Relaxed surfaces of RhSnIn2 (P42/mnm)

Miller indices refer to the conventional cell with roughly a = 7.0 Å, c = 7.2 Å. A slab's termination, or an adsorbate's site, needn't be the most stable one. Unless it was free, the lattice is the bulk crystal's, which may come from another functional.

A (101) slab (24 In, 12 Rh and 12 Sn atoms), relaxed in r2SCAN+rVV10 with the first 16 atoms held:
48
Lattice="6.9862 0 0 0 10.0881 0 0 0 28.2792" pbc="T T F"
Rh 1.105 3.803 12.21
Rh 2.388 8.847 12.21
In 1.068 1.04 12.57
In 2.425 6.084 12.57
Sn 3.493 3.037 13.007
Sn 0 8.081 13.007
In 5.918 5.034 13.444
In 4.561 10.078 13.444
Rh 5.881 2.272 13.805
Rh 4.598 7.316 13.805
In 1.068 3.556 14.985
In 2.425 8.6 14.985
Sn 0 0.618 15.527
Sn 3.493 5.662 15.527
In 4.561 2.725 16.069
In 5.918 7.769 16.069
In 2.317 1.362 7.217
In 1.176 6.406 7.217
Sn 6.582 2.94 7.446
Sn 3.897 7.984 7.446
Rh 1.904 3.955 7.891
Rh 1.589 8.999 7.891
In 4.302 4.961 8.333
In 6.177 10.005 8.333
Rh 4.545 2.042 8.738
Rh 5.935 7.086 8.738
Sn 0.295 4.98 9.872
Sn 3.198 10.024 9.872
In 2.586 2.994 10.188
In 0.907 8.038 10.188
In 5.895 2.467 10.97
In 4.584 7.511 10.97
Rh 2.395 4.024 17.2
Rh 1.098 9.068 17.2
In 2.375 1.285 17.779
In 1.118 6.329 17.779
Sn 0.1 3.358 18.404
Sn 3.393 8.402 18.404
In 6.01 0.217 18.59
In 4.469 5.261 18.59
Rh 4.623 2.502 18.708
Rh 5.856 7.546 18.708
In 2.449 3.705 20.326
In 1.044 8.749 20.326
Sn 3.702 0.826 20.723
Sn 6.777 5.871 20.723
In 6.239 2.752 21.351
In 4.24 7.797 21.351

A (101) slab (24 In, 12 Rh and 12 Sn atoms), relaxed in r2SCAN+rVV10 with the first 22 atoms held:
48
Lattice="6.9862 0 0 0 10.0881 0 0 0 29.4595" pbc="T T F"
In 1.068 3.144 11.668
In 2.425 8.188 11.668
Sn 0 0.206 12.21
Sn 3.493 5.25 12.21
In 4.561 2.313 12.752
In 5.918 7.357 12.752
Rh 2.388 3.597 13.932
Rh 1.105 8.641 13.932
In 2.425 0.834 14.292
In 1.068 5.878 14.292
Sn 0 2.831 14.73
Sn 3.493 7.875 14.73
In 4.561 4.828 15.167
In 5.918 9.872 15.167
Rh 4.598 2.066 15.527
Rh 5.881 7.11 15.527
In 2.425 3.35 16.708
In 1.068 8.394 16.708
Sn 3.493 0.412 17.25
Sn 0 5.456 17.25
In 5.918 2.519 17.792
In 4.561 7.563 17.792
In 6.245 3.083 7.389
Sn 3.727 0.101 7.514
In 4.424 7.171 7.47
Sn 3.733 2.723 9.009
Sn 6.803 7.765 9.013
In 1.009 0.7 9.13
Rh 1.203 3.375 9.139
In 2.354 5.731 9.112
Rh 2.352 8.469 9.073
In 5.989 4.74 10.024
In 4.628 9.644 10.254
Rh 5.891 1.885 10.536
Rh 4.569 6.924 10.558
Rh 1.076 3.782 18.901
Rh 2.398 8.821 18.923
In 1.135 1.062 19.205
In 2.496 5.967 19.435
In 5.847 4.975 20.348
Rh 4.696 7.331 20.321
In 4.502 10.006 20.33
Rh 5.845 2.238 20.387
Sn 3.31 2.942 20.446
Sn 0.24 7.983 20.45
Sn 0.234 0.517 21.945
In 0.931 3.535 21.989
In 2.752 7.624 22.07

A (111) slab (24 In, 12 Rh and 12 Sn atoms), relaxed in r2SCAN+rVV10 with the first 16 atoms held:
48
Lattice="9.8799 0 0 4.94 8.7958 0 0 0 25.8075" pbc="T T F"
In 9.88 2.889 11.257
Sn 7.41 4.871 11.442
Sn 12.35 4.871 11.442
In 4.94 6.852 11.627
In 3.43 1.915 12.422
In 6.45 1.915 12.422
Rh 9.88 8.391 12.736
In 9.88 5.774 13.216
Rh 8.317 3.483 13.486
Rh 11.443 3.483 13.486
Sn 7.41 7.881 13.486
Sn 12.35 7.881 13.486
In 9.88 1.193 13.756
Rh 4.94 7.372 14.236
In 3.43 5.051 14.55
In 6.45 5.051 14.55
In 4.94 5.491 6.764
Sn 7.167 7.546 7.187
Sn 12.593 7.546 7.187
In 9.88 8.335 7.811
In 8.394 4.77 8.42
In 11.366 4.77 8.42
Rh 9.88 2.472 8.747
Sn 2.564 1.819 8.843
Sn 7.316 1.819 8.843
In 4.94 8.603 9.074
In 4.94 3.976 9.517
Rh 6.452 6.286 9.499
Rh 13.308 6.286 9.499
Rh 4.94 1.357 10.076
In 8.267 7.935 10.492
In 11.493 7.935 10.492
In 4.94 0.096 15.312
Sn 2.373 2.08 15.506
Sn 7.507 2.08 15.506
In 9.88 4.206 15.682
Rh 4.94 5.556 16.768
In 6.431 7.914 16.762
In 13.329 7.914 16.762
Rh 3.442 0.781 17.38
Rh 6.438 0.781 17.38
In 4.94 2.999 17.555
Sn 7.376 5.25 17.888
Sn 12.383 5.25 17.888
In 9.88 7.361 18.125
Rh 9.88 4.578 18.192
In 1.518 2.263 18.509
In 8.362 2.263 18.509

A (001) slab (16 In, 8 Rh and 8 Sn atoms), relaxed in r2SCAN+rVV10 with the first 12 atoms held:
32
Lattice="6.9862 0 0 0 6.9862 0 0 0 28.8952" pbc="T T F"
In 1.068 1.068 12.552
In 5.918 5.918 12.552
In 4.561 2.425 12.704
In 2.425 4.561 12.704
Sn 3.493 0 14.448
Rh 2.388 2.388 14.448
Sn 0 3.493 14.448
Rh 4.598 4.598 14.448
In 4.561 2.425 16.191
In 2.425 4.561 16.191
In 1.068 1.068 16.343
In 5.918 5.918 16.343
Sn 3.175 6.664 7.346
In 4.535 2.066 8.446
In 6.489 6.336 8.472
Rh 4.474 4.721 8.558
In 2.124 4.013 9.332
In 1.325 1.262 9.401
Sn 6.27 3.777 10.318
Sn 3.723 6.58 10.402
Rh 5.919 1.12 10.875
Rh 1.079 5.896 10.948
Rh 1.09 5.907 17.947
Rh 5.867 1.068 18.02
Sn 0.406 3.264 18.494
Sn 3.209 0.716 18.578
In 5.724 5.661 19.495
In 2.973 4.862 19.563
Rh 2.265 2.512 20.337
In 0.65 0.498 20.423
In 4.921 2.451 20.449
Sn 0.322 3.811 21.549

A (100) slab (16 In, 8 Rh and 8 Sn atoms), relaxed in r2SCAN+rVV10 with the first 11 atoms held:
32
Lattice="6.9862 0 0 0 7.2776 0 0 0 27.2446" pbc="T T F"
In 1.068 1.895 11.731
In 1.068 5.382 11.731
Rh 5.881 3.639 11.768
Rh 2.388 0 13.051
In 4.561 1.744 13.088
In 4.561 5.534 13.088
Sn 0 0 14.156
Sn 0 3.639 14.156
In 2.425 1.744 15.224
In 2.425 5.534 15.224
Rh 4.598 0 15.261
Sn 0.615 3.639 6.918
Sn 6.756 0 7.041
In 2.589 1.72 7.964
In 2.589 5.557 7.964
Rh 4.586 0 8.415
In 6.062 1.999 9.344
In 6.062 5.279 9.344
Rh 1.189 3.639 9.704
Sn 3.63 3.639 10.473
Sn 3.526 0 10.703
Rh 1.034 3.639 16.503
In 5.949 1.832 16.684
In 5.949 5.445 16.684
Sn 3.15 0 17.492
Sn 3.23 3.639 17.89
Rh 5.813 3.639 18.678
In 0.887 1.944 19.326
In 0.887 5.333 19.326
Rh 2.638 0 19.899
In 4.536 1.768 20.07
In 4.536 5.51 20.07
